Relaxed structures from a DFT study of these cases:
- MoCl5 adsorbed on a full inhibitor layer of ethanethiol (bound by EtSH → C2H5S* + ½ H2; 5.9 per nm²) on bare Mo(110)
- the reaction MoCl5 → MoCl4* + Cl* at a full inhibitor layer of ethanethiol (bound by EtSH → C2H5S* + ½ H2; 5.9 per nm²) on bare Mo(110)
- the reaction [C2H5S]* + MoCl5 → Cl* + [C2H5S]MoCl4 at a full inhibitor layer of ethanethiol (bound by EtSH → C2H5S* + ½ H2; 5.9 per nm²) on bare Mo(110)
- MoCl5 adsorbed on a full inhibitor layer of ethanethiol (bound by EtSH → C2H5S* + ½ H2; 5.9 per nm²), less one molecule per cell, on bare Mo(110)
- the reaction MoCl5 → MoCl4* + Cl* at a full inhibitor layer of ethanethiol (bound by EtSH → C2H5S* + ½ H2; 5.9 per nm²), less one molecule per cell, on bare Mo(110)

They can include metastable forms and reference structures, such as a clean host or a free molecule. Learned potentials proposed many of the starting structures, and made any amorphous part.

A slab (C16H40Mo88S8), relaxed in r2SCAN+rVV10 with the first 44 atoms held:
152
Lattice="12.9631 0 0 -6.1003 11.8623 0 0 0 25" pbc="T T F"
Mo 6.482 0 6
Mo 9.15 0.539 6
Mo 11.819 1.078 6
Mo 1.525 1.618 6
Mo 4.194 2.157 6
Mo 6.863 2.696 6
Mo 9.532 3.235 6
Mo -0.762 3.774 6
Mo 1.906 4.314 6
Mo 4.575 4.853 6
Mo 7.244 5.392 6
Mo -3.05 5.931 6
Mo -0.381 6.47 6
Mo 2.288 7.01 6
Mo 4.957 7.549 6
Mo 7.625 8.088 6
Mo -2.669 8.627 6
Mo 0 9.166 6
Mo 2.669 9.706 6
Mo 5.338 10.245 6
Mo -4.957 10.784 6
Mo -2.288 11.323 6
Mo 0 0 8.223
Mo 2.669 0.539 8.223
Mo 5.338 1.078 8.223
Mo 8.007 1.618 8.223
Mo 10.676 2.157 8.223
Mo 0.381 2.696 8.223
Mo 3.05 3.235 8.223
Mo 5.719 3.774 8.223
Mo 8.388 4.314 8.223
Mo -1.906 4.853 8.223
Mo 0.763 5.392 8.223
Mo 3.431 5.931 8.223
Mo 6.1 6.47 8.223
Mo 8.769 7.01 8.223
Mo -1.525 7.549 8.223
Mo 1.144 8.088 8.223
Mo 3.813 8.627 8.223
Mo 6.482 9.166 8.223
Mo -3.813 9.706 8.223
Mo -1.144 10.245 8.223
Mo 1.525 10.784 8.223
Mo 4.194 11.323 8.223
Mo 6.483 0.007 10.444
Mo 9.138 0.544 10.433
Mo 11.832 1.053 10.443
Mo 4.171 2.163 10.444
Mo -0.778 3.787 10.432
Mo 4.571 4.834 10.448
Mo 7.219 5.388 10.443
Mo -0.367 6.453 10.439
Mo 2.293 7.037 10.446
Mo 7.647 8.071 10.418
Mo -0.016 9.18 10.431
Mo 2.689 9.69 10.443
Mo -2.273 11.306 10.419
Mo 1.514 1.614 10.457
Mo 6.887 2.693 10.458
Mo 9.528 3.23 10.462
Mo 1.917 4.332 10.504
Mo 9.898 5.909 10.493
Mo 4.931 7.55 10.496
Mo -2.659 8.62 10.456
Mo 5.344 10.248 10.464
Mo -4.962 10.778 10.46
Mo 2.686 0.501 12.552
Mo 5.303 1.058 12.594
Mo 7.965 1.601 12.645
Mo 10.618 2.143 12.58
Mo 0.344 2.727 12.57
Mo 5.668 3.744 12.576
Mo -1.828 4.917 12.645
Mo 0.72 5.381 12.618
Mo 6.116 6.495 12.605
Mo 8.762 7.015 12.594
Mo 1.157 8.103 12.561
Mo 6.546 9.169 12.584
Mo -3.818 9.674 12.626
Mo -1.134 10.239 12.619
Mo 1.508 10.769 12.587
Mo 4.175 11.364 12.578
Mo -1.54 7.53 12.654
Mo 0.003 0.012 12.786
Mo 2.955 3.151 12.778
Mo 8.338 4.293 12.803
Mo 3.468 5.912 12.759
Mo 3.879 8.683 12.758
S 1.444 1.5 14.341
S 6.765 0.258 14.407
S 10.063 3.601 14.383
S 4.264 4.353 14.407
S 2.49 7.415 14.388
S 5.503 10.376 14.357
S 7.548 5.95 14.508
S -2.201 8.988 14.474
H 9.451 0.456 15.702
H 0.137 6.295 15.727
H 1.39 5.06 15.783
H 9.483 6.557 15.79
H 8.244 7.812 15.833
H -0.196 9.18 15.754
H 3.688 0.572 15.912
C 8.418 6.739 15.948
C -1.232 9.401 16.021
H -0.575 3.379 16.139
H 5.611 8.096 16.13
H 2.656 10.747 16.065
H -3.662 11.221 16.137
C 7.351 0.517 16.165
C 1.718 1.389 16.187
H 11.537 1.839 16.164
H 6.343 3.503 16.226
C 10.245 3.557 16.223
C 4.452 4.501 16.239
C 2.107 7.061 16.169
C 5.802 10.237 16.191
H -1.335 10.476 16.17
H 7.319 1.593 16.335
C 1.045 5.986 16.255
H 6.889 10.292 16.285
C 2.635 11.804 16.348
H 4.868 5.499 16.396
C 2.773 0.345 16.468
H 2.016 2.392 16.501
H 4.977 2.428 16.531
H 0.752 1.147 16.631
C -1.427 2.852 16.574
H 9.365 3.033 16.604
H 10.228 4.591 16.569
H 1.767 8.013 16.587
C 5.382 3.42 16.739
H 3.455 4.449 16.68
H 3.043 6.778 16.651
H 4.15 8.936 16.652
C 5.239 8.938 16.721
H 5.35 11.117 16.655
H 6.607 0.034 16.805
H -1.631 7.532 17.03
C -1.718 8.606 17.214
H 8.049 5.125 17.346
H 0.79 5.773 17.298
C 7.916 6.206 17.274
H 9.058 0.036 17.391
H 6.855 6.424 17.41
H -2.766 8.827 17.434
H 3.006 0.301 17.537
H -1.296 2.799 17.659
H 5.545 3.516 17.816
H 5.52 8.789 17.768
H 8.464 6.672 18.099
H -1.128 8.847 18.103

A slab (C16Cl5H40Mo89S8, net moment 2.2 μB), relaxed in r2SCAN+rVV10 with the first 44 atoms held:
158
Lattice="12.9631 0 0 -6.1003 11.8623 0 0 0 27.5" pbc="T T F"
Mo 6.482 0 6
Mo 9.15 0.539 6
Mo 11.819 1.078 6
Mo 1.525 1.618 6
Mo 4.194 2.157 6
Mo 6.863 2.696 6
Mo 9.532 3.235 6
Mo -0.762 3.774 6
Mo 1.906 4.314 6
Mo 4.575 4.853 6
Mo 7.244 5.392 6
Mo -3.05 5.931 6
Mo -0.381 6.47 6
Mo 2.288 7.01 6
Mo 4.957 7.549 6
Mo 7.625 8.088 6
Mo -2.669 8.627 6
Mo 0 9.166 6
Mo 2.669 9.706 6
Mo 5.338 10.245 6
Mo -4.957 10.784 6
Mo -2.288 11.323 6
Mo 0 0 8.223
Mo 2.669 0.539 8.223
Mo 5.338 1.078 8.223
Mo 8.007 1.618 8.223
Mo 10.676 2.157 8.223
Mo 0.381 2.696 8.223
Mo 3.05 3.235 8.223
Mo 5.719 3.774 8.223
Mo 8.388 4.314 8.223
Mo -1.906 4.853 8.223
Mo 0.763 5.392 8.223
Mo 3.431 5.931 8.223
Mo 6.1 6.47 8.223
Mo 8.769 7.01 8.223
Mo -1.525 7.549 8.223
Mo 1.144 8.088 8.223
Mo 3.813 8.627 8.223
Mo 6.482 9.166 8.223
Mo -3.813 9.706 8.223
Mo -1.144 10.245 8.223
Mo 1.525 10.784 8.223
Mo 4.194 11.323 8.223
Mo 9.133 0.538 10.425
Mo 11.845 1.055 10.436
Mo 1.538 1.606 10.44
Mo 6.885 2.703 10.446
Mo 9.52 3.247 10.402
Mo -0.793 3.806 10.399
Mo 7.195 5.405 10.417
Mo 2.303 7.007 10.429
Mo 7.604 8.084 10.424
Mo 0.024 9.159 10.429
Mo 2.662 9.725 10.427
Mo -2.255 11.302 10.439
Mo 4.177 2.144 10.487
Mo 1.903 4.319 10.517
Mo 4.558 4.832 10.475
Mo 9.883 5.935 10.456
Mo -0.388 6.459 10.473
Mo 4.909 7.55 10.459
Mo -2.655 8.617 10.468
Mo 5.346 10.252 10.465
Mo -4.933 10.796 10.507
Mo 0.393 11.859 10.5
Mo 10.642 2.062 12.501
Mo 5.422 1.118 12.626
Mo 0.216 2.811 12.601
Mo 5.656 3.79 12.606
Mo -1.939 4.752 12.615
Mo 6.1 6.534 12.577
Mo 8.76 7.015 12.608
Mo 1.103 8.066 12.586
Mo 3.792 8.65 12.604
Mo -3.891 9.531 12.63
Mo 4.208 11.312 12.63
Mo 0.037 0.091 12.675
Mo 8.056 1.724 12.668
Mo 2.982 3.093 12.681
Mo 8.289 4.401 12.674
Mo 0.83 5.484 12.652
Mo -1.59 7.438 12.694
Mo 6.475 9.179 12.658
Mo -1.157 10.166 12.671
Mo 1.593 10.872 12.706
Mo 2.968 0.306 12.752
Mo 3.376 5.983 12.895
S 1.511 1.583 14.152
S 9.598 3.234 14.314
S 4.171 4.264 14.418
S 5.707 10.737 14.437
S 7.03 0.601 14.491
Cl -0.328 4.332 14.481
S 7.477 6.015 14.505
Cl 0.553 9.518 14.524
S -2.695 10.509 14.485
S 3.32 7.622 14.758
Cl -1.527 7.182 15.2
Mo 1.012 7.229 15.328
H 5.254 6.751 15.828
H 7.559 8.011 15.775
H 5.23 8.503 15.824
H 8.936 0.542 15.878
H 11.775 0.689 15.926
C 1.466 2.092 15.923
H 1.636 3.167 15.881
H 9.102 7.159 15.86
H 6.523 3.715 16.046
H 10.077 4.887 15.957
C 8.027 7.043 15.968
C 7.918 0.864 16.108
H 5.522 2.271 16.126
C 9.7 3.869 16.072
C 4.636 7.618 16.055
C 5.982 11.519 16.1
C 4.424 4.119 16.245
H 0.441 1.932 16.25
H 7.913 1.938 16.278
H -1.284 9.729 16.253
C -2.17 10.36 16.261
H -5.905 11.489 16.274
H 3.462 1.431 16.357
H 8.662 3.909 16.4
C 5.644 3.279 16.525
H -1.871 11.369 16.534
H -1.358 3.041 16.648
H 4.517 5.137 16.614
H 3.509 3.713 16.662
C 2.466 1.39 16.8
Cl 1.443 5.376 16.775
H 4.15 10.731 16.944
H 2.203 0.348 16.965
C 10.57 3.043 16.987
H -4.225 10.149 16.982
H 10.216 2.014 17.071
H -3.235 8.691 17.083
H 1.182 10.886 17.073
C -3.219 9.774 17.181
C 5.197 10.877 17.221
C 7.303 0.099 17.254
C 7.653 6.466 17.318
H 6.607 6.163 17.368
H 6.282 0.431 17.452
C 4.101 7.634 17.468
Cl 0.692 8.409 17.455
H 5.61 9.908 17.499
H 5.817 3.212 17.603
H 8.269 5.605 17.577
H 3.466 8.501 17.646
H 3.494 6.756 17.687
H 2.499 1.889 17.773
H 10.557 3.487 17.986
H 7.816 7.225 18.089
H 5.226 11.517 18.108
H 7.888 0.272 18.163
H 4.938 7.669 18.173
H -2.959 10.012 18.216
